Relaxed surfaces of ZrRuTe (F-43m)

Miller indices refer to the conventional cell with roughly a = 6.3 Å. A slab's termination, or an adsorbate's site, needn't be the most stable one. Unless it was free, the lattice is the bulk crystal's, which may come from another functional.

A (110) slab (4 Ru, 4 Te and 4 Zr atoms), relaxed in RPBE:
12
Lattice="4.4933 0 0 0 6.3544 0 0 0 21.7399" pbc="T T F"
Te 0 3.284 7.316
Zr 0 0.04 7.643
Ru 2.247 1.532 7.708
Zr 2.247 3.123 9.679
Ru 0 4.792 9.735
Te 2.247 6.294 9.804
Te 0 3.116 11.936
Ru 2.247 1.615 12.005
Zr 0 6.3 12.061
Ru 0 4.709 14.032
Zr 2.247 3.217 14.096
Te 2.247 0.107 14.424

A (110) slab with H added as an adsorbate (1 H, 8 Ru, 8 Te and 8 Zr atoms, net moment 1 μB), relaxed in RPBE with the first 12 atoms held:
25
Lattice="4.4933 6.3544 0 -4.4933 6.3544 0 0 0 21.7399" pbc="T T F"
Te 0 3.284 6.066
Te 0 9.638 6.066
Zr 0 0.04 6.393
Zr 0 6.394 6.393
Ru -2.247 7.886 6.458
Ru 2.247 7.886 6.458
Zr -2.247 9.477 8.429
Zr 2.247 9.477 8.429
Ru 0 4.792 8.485
Ru 0 11.146 8.485
Te -2.247 6.294 8.554
Te 2.247 6.294 8.554
Te 0.01 3.117 10.689
Ru 2.249 7.963 10.742
Te -0.012 9.49 10.692
Zr -0.002 6.295 10.806
Ru -2.247 7.947 10.755
Zr -0.001 12.672 10.793
Ru 0 4.691 12.79
Zr 2.221 3.147 12.915
Zr -2.219 3.155 12.87
Ru -0.083 10.973 12.947
Te -2.287 6.39 13.132
Te 2.283 6.405 13.09
H 0.372 9.568 13.865
